Relaxed structures from a DFT study of the midpoint of the slip by 1/6[11-2] on (111) in a random fcc Ir0.5Rh0.5 alloy

They can include metastable forms and reference structures, such as a clean host or a free molecule. Learned potentials proposed many of the starting structures, and made any amorphous part.

The alloy (36 Ir and 36 Rh atoms), relaxed in r2SCAN with the slip held at 50% of its length:
72
Lattice="8.1096 -4.6821 0 0 9.3641 0 -0.6758 0.3902 13.3046" pbc="T T T"
Ir 4.719 -1.156 1.274
Ir 7.43 -1.161 1.271
Rh 0.684 1.164 1.256
Ir 3.371 1.172 1.287
Rh 6.078 1.166 1.253
Rh 2.035 3.51 1.261
Rh 4.735 3.51 1.259
Rh 7.449 3.5 1.261
Ir 0.676 5.855 1.284
Ir 3.374 5.854 1.287
Rh 6.081 5.851 1.266
Ir 2.024 8.185 1.269
Ir 4.739 -2.735 3.466
Ir 7.444 -2.734 3.465
Rh 0.677 -0.379 3.46
Ir 3.383 -0.383 3.46
Ir 6.084 -0.408 3.456
Rh 7.423 1.944 3.468
Ir 2.038 1.95 3.452
Rh 4.723 1.952 3.469
Ir 0.673 4.288 3.469
Rh 3.37 4.303 3.471
Rh 6.082 4.291 3.471
Rh 2.024 6.636 3.461
Ir 6.084 -1.954 5.671
Rh 2.031 0.392 5.669
Rh 4.732 0.399 5.667
Ir 7.427 0.396 5.672
Rh 0.681 2.728 5.66
Rh 3.386 2.738 5.677
Ir 6.087 2.742 5.658
Ir 2.021 5.076 5.675
Ir 4.736 5.075 5.664
Ir 7.43 5.063 5.674
Rh 0.665 7.408 5.672
Rh 3.379 7.406 5.657
Ir 6.073 -3.505 7.868
Rh 4.733 -1.163 7.881
Ir 7.431 -1.159 7.875
Ir 0.671 1.172 7.879
Ir 3.368 1.17 7.883
Rh 6.089 1.177 7.868
Ir 2.024 3.497 7.873
Rh 4.732 3.505 7.868
Rh 7.436 3.518 7.876
Ir 0.691 5.846 7.873
Rh 3.377 5.838 7.878
Rh 2.023 8.195 7.881
Rh 7.435 -2.732 10.078
Ir 0.679 -0.387 10.098
Ir 3.381 -0.386 10.073
Ir 6.078 -0.394 10.094
Ir 2.037 1.944 10.07
Rh 4.731 1.933 10.075
Rh 7.442 1.947 10.068
Rh 0.688 4.297 10.067
Rh 3.373 4.29 10.093
Rh 6.078 4.293 10.074
Ir 2.019 6.647 10.087
Ir 4.725 6.635 10.073
Ir 6.098 -1.962 12.267
Rh 2.02 0.395 12.286
Ir 4.732 0.389 12.258
Rh 7.427 0.397 12.289
Rh 0.67 2.744 12.268
Rh 3.379 2.733 12.286
Rh 6.068 2.745 12.276
Ir 2.046 5.077 12.27
Ir 4.748 5.067 12.26
Ir 7.418 5.066 12.258
Ir 0.667 7.406 12.27
Rh 3.383 7.403 12.29

The alloy (36 Ir and 36 Rh atoms), relaxed in r2SCAN with the slip held at 50% of its length:
72
Lattice="8.1096 -4.6821 0 0 9.3641 0 0 -0.7803 13.3041" pbc="T T T"
Ir 1.364 5.462 1.143
Rh 6.756 -3.914 1.169
Ir 2.712 -1.567 1.169
Ir 5.407 -1.549 1.161
Ir 8.103 -1.534 1.17
Rh 1.357 0.778 1.173
Ir 4.049 0.794 1.157
Rh 6.75 0.787 1.167
Rh 2.691 3.111 1.158
Rh 5.402 3.109 1.161
Ir 4.052 5.457 1.15
Rh 0.015 7.788 1.155
Ir 6.756 -1.57 3.45
Rh 2.702 5.472 3.448
Ir 4.059 -1.563 3.477
Ir 0.006 0.776 3.473
Ir 2.71 0.778 3.462
Rh 5.397 0.782 3.461
Ir 1.351 3.108 3.478
Rh 4.043 3.125 3.462
Rh 6.755 3.12 3.46
Rh 0.001 5.466 3.46
Ir 5.407 5.455 3.469
Rh 1.364 7.822 3.452
Rh 1.355 1.561 5.649
Ir 6.764 1.571 5.645
Ir 5.411 3.902 5.648
Rh 4.054 6.232 5.645
Ir 6.757 -3.122 5.655
Rh 2.708 -0.78 5.659
Rh 5.413 -0.771 5.663
Ir 8.102 -0.767 5.66
Rh 4.062 1.565 5.668
Ir 2.696 3.907 5.661
Ir 8.104 3.893 5.659
Rh 1.343 6.231 5.664
Rh 5.41 2.335 7.847
Rh 5.409 -2.335 7.872
Ir 8.104 -2.334 7.856
Ir 1.348 0.002 7.86
Ir 4.046 0.002 7.866
Rh 6.764 0.007 7.859
Ir 2.699 2.33 7.861
Ir 1.364 4.674 7.861
Rh 4.051 4.668 7.856
Ir 6.75 4.686 7.859
Rh 0.004 7.03 7.857
Rh 2.699 7.025 7.868
Ir 4.06 -1.554 10.065
Ir 6.757 -1.566 10.072
Rh 0 0.777 10.068
Ir 2.71 0.773 10.055
Rh 5.403 0.765 10.07
Rh 1.359 3.128 10.057
Rh 4.051 3.119 10.075
Rh 6.755 3.122 10.065
Rh 0.004 5.465 10.063
Ir 2.698 5.473 10.072
Ir 5.405 5.461 10.064
Ir 1.354 7.807 10.079
Ir 6.768 -3.128 12.274
Rh 2.702 -0.78 12.272
Ir 5.411 -0.783 12.275
Rh 8.103 -0.776 12.275
Rh 1.347 1.564 12.265
Rh 4.054 1.564 12.276
Rh 6.752 1.577 12.27
Ir 2.706 3.905 12.268
Ir 5.412 3.902 12.266
Ir 8.103 3.891 12.266
Ir 1.346 6.24 12.273
Rh 4.062 6.237 12.273

The alloy (36 Ir and 36 Rh atoms), relaxed in r2SCAN with the slip held at 50% of its length:
72
Lattice="8.1096 -4.6821 0 0 9.3641 0 0.6758 0.3902 13.3057" pbc="T T T"
Rh 8.117 3.112 1.145
Ir 5.408 -1.55 1.157
Ir 8.107 -1.544 1.167
Rh 1.349 0.778 1.156
Ir 4.051 0.782 1.16
Rh 6.748 0.78 1.159
Rh 2.699 3.121 1.152
Rh 5.405 3.117 1.164
Ir 1.362 5.462 1.153
Ir 4.061 5.454 1.163
Rh 6.76 5.46 1.159
Ir 2.698 7.796 1.172
Ir 4.056 -0.776 3.348
Ir 6.754 -0.802 3.346
Ir 2.71 1.56 3.341
Ir 1.348 3.906 3.338
Rh 4.043 3.905 3.349
Ir 8.122 -3.115 3.355
Rh 5.405 1.556 3.352
Rh 8.102 1.558 3.377
Rh 6.759 3.903 3.375
Rh 2.706 6.242 3.356
Ir 5.408 6.235 3.353
Rh 1.355 8.599 3.354
Rh 4.722 -1.964 5.634
Rh 3.368 0.389 5.638
Rh 6.093 0.399 5.649
Rh 2.036 2.741 5.633
Ir 7.434 -1.952 5.665
Ir 0.666 0.386 5.667
Rh 4.748 2.739 5.662
Ir 7.437 2.738 5.653
Ir 0.678 5.075 5.66
Ir 3.392 5.081 5.679
Ir 6.076 5.07 5.661
Rh 2.01 7.403 5.657
Ir 7.422 -3.507 7.847
Ir 2.026 1.174 7.845
Ir 4.719 1.168 7.845
Rh 7.438 1.177 7.85
Ir 0.669 3.516 7.837
Rh 6.084 3.503 7.846
Ir 2.037 5.844 7.842
Rh 4.726 5.841 7.849
Rh 0.684 8.201 7.849
Rh 3.381 -1.165 7.859
Rh 6.086 -1.16 7.862
Ir 3.375 3.497 7.856
Ir 6.077 -2.733 10.049
Ir 4.736 -0.383 10.048
Ir 3.389 1.944 10.038
Rh 2.034 4.294 10.042
Rh 0.68 6.635 10.046
Ir 2.03 -0.384 10.063
Ir 7.437 -0.399 10.061
Rh 0.675 1.947 10.055
Rh 6.082 1.936 10.053
Rh 4.723 4.292 10.063
Rh 7.429 4.295 10.054
Ir 3.372 6.645 10.059
Rh 4.738 -1.958 12.268
Ir 7.442 -1.952 12.26
Ir 0.668 0.377 12.255
Rh 3.381 0.388 12.261
Ir 6.084 0.393 12.254
Rh 2.025 2.733 12.259
Rh 4.732 2.733 12.26
Rh 7.428 2.738 12.264
Rh 0.673 5.077 12.26
Ir 3.382 5.084 12.263
Ir 6.085 5.071 12.26
Ir 2.02 7.413 12.257

The alloy (36 Ir and 36 Rh atoms), relaxed in r2SCAN with the slip held at 50% of its length:
72
Lattice="8.1096 -4.6821 0 0 9.3641 0 -0.6758 0.3902 13.3045" pbc="T T T"
Rh 6.759 -3.901 1.147
Ir 5.402 -1.551 1.147
Rh 1.353 0.781 1.148
Rh 6.753 0.781 1.145
Rh 5.406 3.119 1.149
Ir 1.363 5.457 1.147
Ir 4.059 5.457 1.143
Rh 0.009 7.797 1.135
Ir 4.047 0.779 1.152
Ir -0.005 3.13 1.155
Rh 2.702 3.121 1.151
Ir 2.699 7.798 1.152
Ir 4.055 -0.772 3.348
Ir 6.756 -0.797 3.348
Rh 5.404 1.552 3.345
Rh 2.702 6.244 3.341
Ir 5.405 -3.12 3.356
Rh 1.359 -0.774 3.355
Ir 0.009 1.563 3.355
Ir 2.711 1.557 3.351
Ir 1.347 3.903 3.362
Rh 4.049 3.909 3.353
Rh 6.757 3.902 3.363
Rh -0.002 6.239 3.355
Rh 2.709 0.005 5.549
Rh 5.407 0.011 5.535
Ir 6.764 2.359 5.526
Ir -0.007 4.694 5.546
Ir 2.713 4.676 5.542
Rh 4.038 7.014 5.537
Ir 0.003 9.349 5.541
Ir 6.758 -2.345 5.551
Rh 1.355 2.343 5.55
Rh 4.07 2.344 5.552
Ir 5.409 4.683 5.553
Rh 1.33 7.018 5.567
Ir 6.076 -3.508 7.848
Rh 4.735 -1.16 7.845
Ir 7.44 -1.167 7.833
Rh 6.08 1.178 7.837
Rh 4.732 3.511 7.843
Rh 7.442 3.511 7.839
Rh 3.37 5.84 7.847
Rh 2.028 8.19 7.848
Ir 0.67 1.173 7.856
Ir 3.378 1.173 7.85
Ir 2.022 3.504 7.857
Ir 0.675 5.844 7.865
Rh 7.434 -2.736 10.044
Ir 3.387 -0.384 10.034
Ir 6.083 -0.399 10.04
Ir 2.045 1.94 10.021
Rh 4.73 1.939 10.042
Rh 7.436 1.953 10.032
Rh 0.681 4.29 10.041
Rh 6.075 4.298 10.047
Ir 2.021 6.645 10.049
Ir 4.727 6.63 10.025
Ir 0.676 -0.386 10.054
Rh 3.371 4.297 10.058
Ir 6.088 -1.95 12.242
Rh 2.028 0.389 12.243
Ir 4.734 0.395 12.242
Rh 7.43 0.393 12.25
Rh 0.674 2.732 12.25
Rh 3.379 2.731 12.244
Rh 6.079 2.738 12.241
Ir 2.03 5.08 12.245
Ir 7.425 5.062 12.242
Ir 0.67 7.414 12.242
Rh 3.386 7.406 12.245
Ir 4.734 5.072 12.251

The alloy (36 Ir and 36 Rh atoms), relaxed in r2SCAN with the slip held at 50% of its length:
72
Lattice="8.1096 -4.6821 0 0 9.3641 0 0 -0.7803 13.3056" pbc="T T T"
Rh 6.755 -3.903 1.13
Ir 2.701 -1.566 1.136
Ir 5.405 -1.551 1.134
Ir 8.105 -1.554 1.141
Rh 1.352 0.782 1.134
Ir 4.05 0.779 1.139
Rh 6.753 0.782 1.134
Rh 2.701 3.123 1.133
Rh 5.404 3.117 1.129
Ir 1.363 5.458 1.129
Ir 4.058 5.457 1.127
Rh 0.008 7.796 1.125
Ir 5.407 -3.121 3.345
Rh 1.356 -0.773 3.336
Ir 4.054 -0.771 3.333
Ir 6.757 -0.796 3.339
Ir 0.008 1.559 3.339
Ir 2.711 1.561 3.336
Rh 5.404 1.556 3.34
Rh 8.103 1.556 3.346
Ir 1.348 3.902 3.346
Rh 4.052 3.911 3.338
Rh 2.699 6.242 3.335
Rh 6.76 3.899 3.351
Rh 4.055 -2.344 5.526
Rh 2.707 0 5.535
Rh 5.407 0.006 5.549
Ir 8.101 0.005 5.546
Rh 1.351 2.341 5.538
Rh 4.064 2.352 5.546
Ir 6.763 2.353 5.539
Ir 5.411 4.687 5.54
Ir 8.106 -4.697 5.551
Ir 6.76 -2.35 5.554
Ir 2.702 4.685 5.552
Rh 1.342 7.019 5.557
Ir 6.755 -3.905 7.735
Rh 2.703 -1.557 7.749
Ir 8.103 -1.554 7.745
Ir 1.356 0.791 7.726
Ir 4.039 0.794 7.733
Rh 6.757 0.789 7.732
Ir 2.692 3.109 7.72
Rh 5.406 3.106 7.73
Rh 4.05 5.449 7.746
Ir 1.366 5.458 7.736
Rh 5.406 -1.551 7.757
Rh 0.014 7.797 7.753
Ir 6.756 -1.56 10.048
Rh 0.007 0.779 10.032
Ir 2.709 0.76 10.027
Rh 5.394 0.78 10.026
Rh 1.36 3.122 10.033
Rh 4.044 3.128 10.035
Rh 6.759 3.118 10.041
Rh 0.005 5.467 10.023
Ir 2.703 5.478 10.049
Ir 5.405 5.46 10.031
Ir 4.057 -1.563 10.059
Ir 1.357 7.802 10.069
Ir 6.765 -3.12 12.222
Rh 2.706 -0.779 12.235
Ir 5.412 -0.768 12.233
Rh 8.105 -0.781 12.243
Rh 1.35 1.563 12.239
Rh 4.054 1.562 12.232
Rh 6.753 1.565 12.233
Ir 2.703 3.91 12.229
Ir 5.413 3.898 12.233
Ir 8.101 3.892 12.23
Ir 1.342 6.242 12.232
Rh 4.062 6.232 12.241

The alloy (36 Ir and 36 Rh atoms), relaxed in r2SCAN with the slip held at 50% of its length:
72
Lattice="8.1096 -4.6821 0 0 9.3641 0 0.6758 0.3902 13.3054" pbc="T T T"
Ir 5.402 -1.552 1.126
Ir 8.105 -1.556 1.121
Rh 1.357 0.784 1.118
Ir 4.046 0.773 1.121
Rh 6.757 0.784 1.119
Rh 2.704 3.122 1.127
Rh 5.405 3.118 1.121
Rh 8.12 3.119 1.127
Ir 1.359 5.456 1.124
Ir 4.054 5.458 1.111
Rh 6.753 5.463 1.117
Ir 2.704 7.801 1.116
Ir 8.122 -3.122 3.33
Ir 4.054 -0.771 3.32
Ir 6.758 -0.799 3.321
Ir 2.713 1.561 3.319
Rh 5.402 1.555 3.325
Rh 8.101 1.555 3.333
Ir 1.348 3.901 3.329
Rh 4.051 3.914 3.325
Rh 6.758 3.899 3.336
Rh 2.698 6.245 3.316
Ir 5.406 6.243 3.329
Rh 1.359 8.592 3.324
Ir 6.762 -2.346 5.535
Rh 2.704 0.002 5.528
Rh 5.411 0.006 5.536
Ir 8.106 0.008 5.532
Rh 1.355 2.342 5.53
Rh 4.064 2.348 5.535
Ir 6.76 2.35 5.527
Ir 2.699 4.688 5.541
Ir 5.409 4.683 5.529
Ir 8.102 4.672 5.539
Rh 1.341 7.018 5.543
Rh 4.053 7.014 5.516
Rh 5.415 -1.555 7.741
Ir 8.106 -1.547 7.737
Ir 1.346 0.781 7.742
Ir 4.048 0.785 7.736
Rh 6.763 0.789 7.732
Ir 2.694 3.107 7.733
Rh 5.403 3.113 7.73
Rh 8.111 3.128 7.743
Rh 4.05 5.444 7.739
Ir 1.365 5.458 7.745
Ir 6.753 5.466 7.728
Rh 2.702 7.804 7.736
Rh 8.117 -3.118 9.946
Ir 4.057 -0.779 9.897
Ir 6.749 -0.795 9.946
Ir 2.713 1.549 9.91
Rh 5.414 1.55 9.944
Rh 8.109 1.563 9.927
Rh 1.359 3.913 9.92
Rh 4.046 3.905 9.944
Rh 6.75 3.903 9.93
Ir 5.398 6.234 9.911
Ir 2.707 6.262 9.946
Ir 1.355 8.583 9.949
Rh 4.735 -1.956 12.226
Ir 7.44 -1.948 12.239
Ir 0.661 0.377 12.233
Rh 3.379 0.387 12.219
Ir 6.106 0.407 12.234
Rh 2.027 2.727 12.22
Rh 4.736 2.729 12.229
Rh 7.425 2.742 12.236
Rh 0.675 5.07 12.243
Ir 3.374 5.074 12.232
Ir 6.082 5.077 12.235
Ir 2.016 7.411 12.242

The alloy (36 Ir and 36 Rh atoms), relaxed in r2SCAN with the slip held at 50% of its length:
72
Lattice="8.1096 -4.6821 0 0 9.3642 0 -0.6758 0.3902 13.3047" pbc="T T T"
Rh 6.09 -3.514 1.269
Rh 2.022 -1.166 1.272
Rh 4.745 -1.163 1.253
Ir 7.444 -1.157 1.285
Rh 0.676 1.177 1.257
Ir 3.382 1.176 1.291
Ir 6.073 1.18 1.271
Ir 2.03 3.499 1.274
Ir 4.732 3.501 1.278
Rh 7.43 3.499 1.26
Ir 0.66 5.839 1.276
Rh 3.377 5.849 1.257
Rh 7.419 -2.735 3.464
Ir 0.676 -0.384 3.463
Ir 3.373 -0.397 3.465
Rh 6.083 -0.398 3.461
Rh 2.019 1.945 3.464
Rh 4.736 1.952 3.468
Rh 7.439 1.959 3.461
Ir 0.685 4.289 3.457
Ir 3.381 4.296 3.456
Rh 6.083 4.299 3.472
Ir 2.029 6.634 3.463
Ir 4.72 6.633 3.462
Rh 6.079 -1.95 5.674
Ir 3.386 -1.944 5.669
Ir 2.03 0.398 5.665
Ir 4.728 0.398 5.667
Rh 7.436 0.385 5.669
Rh 0.675 2.733 5.667
Ir 3.384 2.73 5.665
Ir 6.074 2.729 5.681
Ir 2.032 5.068 5.664
Rh 4.726 5.068 5.665
Rh 7.438 5.059 5.666
Rh 0.672 7.418 5.665
Rh 6.085 -3.506 7.882
Ir 2.015 -1.164 7.878
Ir 4.74 -1.171 7.87
Ir 7.439 -1.17 7.878
Rh 0.669 1.169 7.872
Rh 3.38 1.165 7.872
Rh 6.093 1.165 7.866
Rh 2.027 3.516 7.871
Rh 4.735 3.516 7.879
Ir 7.428 3.51 7.874
Ir 0.672 5.846 7.873
Ir 3.374 5.86 7.88
Rh 7.441 -2.735 10.069
Ir 0.678 -0.387 10.074
Ir 3.373 -0.394 10.084
Rh 6.08 -0.398 10.073
Rh 2.028 1.947 10.089
Rh 4.727 1.955 10.076
Rh 7.44 1.963 10.084
Rh 0.675 4.291 10.082
Ir 3.385 4.296 10.071
Ir 6.085 4.293 10.093
Ir 2.036 6.636 10.071
Ir 4.725 6.625 10.091
Rh 7.429 -4.285 12.274
Ir 3.39 -1.944 12.264
Rh 6.085 -1.945 12.292
Rh 2.024 0.403 12.29
Ir 4.738 0.396 12.254
Ir 7.429 0.379 12.271
Ir 0.677 2.731 12.26
Rh 3.379 2.74 12.278
Ir 6.082 2.716 12.257
Rh 2.014 5.068 12.27
Ir 4.734 5.065 12.285
Rh 0.669 7.409 12.279

The alloy (36 Ir and 36 Rh atoms), relaxed in r2SCAN with the slip held at 50% of its length:
72
Lattice="8.1096 -4.6821 0 0 9.3642 0 0 -0.7804 13.3054" pbc="T T T"
Rh 1.35 0.775 1.147
Ir 4.061 0.785 1.139
Ir 6.764 0.778 1.147
Rh 6.754 -3.896 1.178
Rh 2.7 -1.555 1.17
Rh 5.402 -1.552 1.166
Ir 0.015 3.126 1.16
Ir 2.7 3.106 1.165
Ir 5.408 3.114 1.158
Rh 8.107 3.12 1.184
Rh 4.05 5.448 1.164
Ir 1.349 5.469 1.156
Rh 2.702 0.775 3.447
Ir 4.051 -1.571 3.474
Rh 6.762 -1.579 3.456
Rh -0.001 0.78 3.461
Rh 5.403 0.779 3.45
Ir 1.35 3.115 3.46
Ir 4.045 3.122 3.464
Rh 6.757 3.142 3.46
Rh 0.005 5.481 3.451
Ir 2.701 5.465 3.469
Ir 5.399 5.459 3.468
Ir 1.357 7.809 3.482
Ir 5.407 -0.767 5.65
Ir 4.06 1.558 5.65
Rh 6.758 -3.124 5.666
Ir 2.708 -0.769 5.655
Rh 8.106 -0.788 5.66
Rh 1.351 1.564 5.652
Ir 6.749 1.555 5.665
Ir 2.705 3.903 5.656
Rh 5.402 3.892 5.65
Rh 1.346 6.244 5.66
Ir 4.064 6.256 5.654
Rh 0.005 8.568 5.657
Ir 5.414 -2.34 7.856
Rh 1.345 0.002 7.859
Rh 4.06 -0.006 7.854
Rh 6.769 -0.007 7.854
Ir 0.007 2.339 7.863
Rh 2.706 2.344 7.856
Rh 5.41 2.343 7.864
Ir 8.101 2.338 7.86
Ir 1.349 4.672 7.856
Ir 4.045 4.692 7.866
Rh 6.758 4.689 7.864
Ir 2.691 7.032 7.866
Ir 4.053 -1.567 10.072
Rh 6.755 -1.565 10.06
Rh 0.004 0.78 10.064
Rh 2.7 0.782 10.072
Rh 5.404 0.784 10.077
Rh 1.349 3.12 10.071
Ir 4.064 3.124 10.064
Ir 6.765 3.119 10.071
Rh 0.005 5.473 10.072
Ir 2.71 5.465 10.061
Ir 5.402 5.451 10.072
Ir 1.353 7.807 10.061
Rh 6.76 -3.117 12.277
Rh 2.706 -0.776 12.269
Ir 5.399 -0.779 12.267
Ir 8.1 -0.788 12.282
Ir 1.336 1.561 12.272
Rh 4.047 1.571 12.272
Ir 6.755 1.561 12.278
Rh 2.7 3.903 12.272
Ir 5.417 3.897 12.276
Rh 1.355 6.242 12.27
Ir 4.069 6.241 12.267
Rh 0.004 8.583 12.262

The alloy (36 Ir and 36 Rh atoms), relaxed in r2SCAN with the slip held at 50% of its length:
72
Lattice="8.1096 -4.6821 0 0 9.3642 0 0.6758 0.3902 13.3041" pbc="T T T"
Rh 1.346 0.779 1.149
Ir 6.758 0.785 1.148
Rh 5.41 -1.551 1.16
Ir 8.129 -1.553 1.167
Ir 4.065 0.78 1.168
Ir 2.703 3.104 1.173
Ir 5.405 3.12 1.153
Rh 8.099 3.118 1.167
Ir 1.344 5.455 1.172
Rh 4.058 5.458 1.155
Rh 6.752 5.468 1.158
Rh 2.701 7.802 1.156
Ir 4.033 -0.792 3.344
Ir 1.352 3.897 3.343
Ir 2.711 6.242 3.346
Ir 5.401 6.249 3.344
Ir 1.347 8.582 3.338
Rh 8.102 -3.12 3.355
Rh 6.759 -0.782 3.372
Rh 2.689 1.546 3.359
Rh 5.405 1.563 3.356
Rh 8.126 1.569 3.363
Ir 4.054 3.905 3.369
Rh 6.773 3.915 3.353
Ir 4.752 -1.937 5.647
Rh 0.684 0.37 5.64
Rh 6.075 5.071 5.635
Rh 2.013 7.41 5.639
Rh 7.439 -1.948 5.666
Ir 3.402 0.396 5.661
Ir 6.088 0.412 5.673
Rh 2.023 2.727 5.658
Ir 4.726 2.727 5.651
Ir 7.413 2.731 5.667
Rh 0.667 5.063 5.652
Ir 3.381 5.069 5.665
Ir 3.364 -1.169 7.849
Ir 6.088 -1.171 7.841
Rh 2.021 1.169 7.849
Rh 4.73 1.164 7.846
Rh 7.449 1.166 7.847
Ir 2.026 5.844 7.848
Ir 4.719 5.861 7.846
Ir 0.666 8.193 7.84
Rh 7.44 -3.503 7.851
Ir 0.684 3.512 7.855
Rh 3.381 3.514 7.855
Rh 6.087 3.519 7.851
Ir 6.079 -2.742 10.048
Ir 2.031 -0.388 10.036
Rh 0.682 1.947 10.05
Ir 4.739 4.298 10.047
Ir 3.385 6.638 10.048
Ir 4.73 -0.395 10.059
Rh 7.43 -0.399 10.05
Rh 3.379 1.953 10.064
Rh 6.077 1.954 10.061
Rh 2.023 4.293 10.056
Ir 7.442 4.289 10.058
Rh 0.677 6.642 10.056
Ir 4.745 -1.952 12.245
Rh 0.683 0.385 12.248
Rh 7.439 -1.948 12.265
Rh 3.383 0.393 12.261
Ir 6.075 0.396 12.261
Ir 2.013 2.736 12.264
Rh 4.723 2.738 12.266
Ir 7.43 2.733 12.264
Ir 0.665 5.07 12.274
Rh 3.375 5.07 12.261
Ir 6.09 5.069 12.255
Rh 2.03 7.408 12.252

The alloy (36 Ir and 36 Rh atoms), relaxed in r2SCAN with the slip held at 50% of its length:
72
Lattice="8.1096 -4.6821 0 0 9.3642 0 -0.6758 0.3902 13.3049" pbc="T T T"
Rh 1.349 0.78 1.147
Ir 6.761 0.786 1.135
Ir 0.013 3.128 1.148
Ir 5.407 3.12 1.142
Rh 4.056 5.459 1.149
Rh -0.006 7.802 1.149
Rh 2.698 7.801 1.146
Rh 6.755 -3.895 1.151
Rh 5.41 -1.554 1.152
Ir 4.062 0.776 1.152
Ir 2.702 3.11 1.151
Ir 1.344 5.453 1.157
Rh -0.007 1.561 3.349
Rh 2.701 1.553 3.342
Rh 5.411 1.561 3.346
Ir 1.353 3.901 3.347
Rh 6.761 3.91 3.341
Ir 2.702 6.244 3.35
Ir 1.349 -0.775 3.359
Ir 4.042 -0.79 3.351
Rh 6.762 -0.787 3.358
Ir 4.051 3.903 3.361
Rh 0.009 6.249 3.355
Ir 5.399 6.244 3.361
Ir 2.7 0.009 5.532
Ir 5.394 0.011 5.548
Rh 1.359 2.347 5.544
Ir 4.061 2.339 5.533
Ir 6.745 2.337 5.545
Ir 2.713 4.675 5.541
Rh 5.411 4.675 5.541
Rh -0.004 9.356 5.547
Ir 4.074 -2.343 5.551
Rh 6.768 -2.342 5.556
Rh -0.013 4.683 5.564
Rh 1.345 7.027 5.55
Ir 2.017 -1.16 7.848
Ir 4.745 -1.174 7.845
Rh 0.662 1.172 7.847
Rh 3.371 1.168 7.83
Rh 6.103 1.161 7.832
Rh 2.023 3.519 7.841
Ir 7.429 3.51 7.84
Ir 3.369 5.861 7.847
Rh 6.092 -3.51 7.851
Ir 7.445 -1.166 7.867
Rh 4.733 3.503 7.851
Ir 0.668 5.85 7.861
Rh 7.438 -2.735 10.048
Ir 0.685 -0.389 10.02
Ir 3.384 -0.393 10.04
Rh 6.076 -0.394 10.037
Rh 2.021 1.956 10.05
Rh 7.435 1.96 10.047
Ir 3.389 4.295 10.031
Ir 6.089 4.288 10.037
Ir 2.04 6.636 10.038
Ir 4.727 6.619 10.044
Rh 4.718 1.955 10.054
Rh 0.671 4.292 10.052
Rh 6.086 -1.954 12.247
Ir 3.393 -1.947 12.235
Rh 2.03 0.394 12.243
Ir 4.723 0.395 12.246
Ir 0.663 2.735 12.249
Ir 6.078 2.731 12.24
Rh 2.026 5.073 12.242
Ir 4.739 5.069 12.247
Rh 7.443 5.064 12.236
Rh 0.678 7.409 12.244
Ir 7.422 0.387 12.259
Rh 3.371 2.74 12.252

The alloy (36 Ir and 36 Rh atoms), relaxed in r2SCAN with the slip held at 50% of its length:
72
Lattice="8.1096 -4.6821 0 0 9.3642 0 0 -0.7804 13.3042" pbc="T T T"
Rh 6.754 -3.899 1.141
Rh 2.699 -1.563 1.14
Rh 5.408 -1.553 1.137
Rh 1.351 0.783 1.132
Ir 4.063 0.779 1.132
Ir 6.761 0.786 1.123
Ir 0.013 3.126 1.125
Ir 2.702 3.11 1.14
Ir 5.408 3.12 1.126
Rh 8.106 3.121 1.138
Ir 1.344 5.453 1.138
Rh 4.055 5.458 1.131
Ir 5.398 -3.122 3.338
Rh 8.101 -3.118 3.337
Ir 1.35 -0.77 3.35
Ir 4.047 -0.788 3.343
Rh 6.759 -0.786 3.341
Rh 2.701 1.553 3.34
Rh 5.409 1.559 3.343
Ir 1.356 3.899 3.331
Ir 4.055 3.9 3.343
Rh 6.758 3.908 3.338
Ir 2.702 6.244 3.338
Rh 0.007 6.252 3.339
Rh 6.755 -2.341 5.54
Rh 0 -0.015 5.548
Ir 2.707 0.007 5.542
Rh 1.347 2.344 5.55
Ir 4.059 2.342 5.54
Rh 0.003 4.68 5.543
Ir 2.708 4.677 5.535
Rh 5.406 4.677 5.535
Rh 1.351 7.03 5.546
Ir 4.063 -2.339 5.554
Ir 5.402 0.012 5.551
Ir 6.752 2.336 5.553
Rh 6.758 -3.889 7.748
Ir 5.409 -1.554 7.732
Ir 2.691 -1.547 7.745
Rh 1.336 0.78 7.741
Rh 4.054 0.782 7.733
Rh 6.773 0.765 7.74
Ir 0.001 3.123 7.734
Rh 2.7 3.115 7.733
Rh 5.416 3.118 7.748
Ir 8.109 3.124 7.745
Ir 1.356 5.451 7.725
Ir 4.053 5.466 7.731
Ir 4.053 -1.553 10.04
Rh 6.756 -1.573 10.017
Rh 2.698 0.788 10.048
Rh 5.406 0.792 10.043
Rh 1.352 3.122 10.035
Ir 4.059 3.113 10.038
Ir 6.762 3.127 10.046
Ir 5.394 5.449 10.045
Rh 0.014 5.473 10.045
Ir 2.713 5.459 10.037
Ir 1.355 7.803 10.032
Rh 0.001 0.773 10.052
Rh 6.76 -3.125 12.236
Rh 2.704 -0.778 12.236
Ir 5.403 -0.774 12.237
Ir 8.097 -0.785 12.243
Ir 1.339 1.567 12.235
Rh 4.05 1.564 12.237
Ir 6.754 1.56 12.224
Rh 2.699 3.899 12.226
Ir 5.413 3.905 12.23
Rh 1.355 6.232 12.236
Ir 4.068 6.256 12.218
Rh 0.008 8.576 12.237
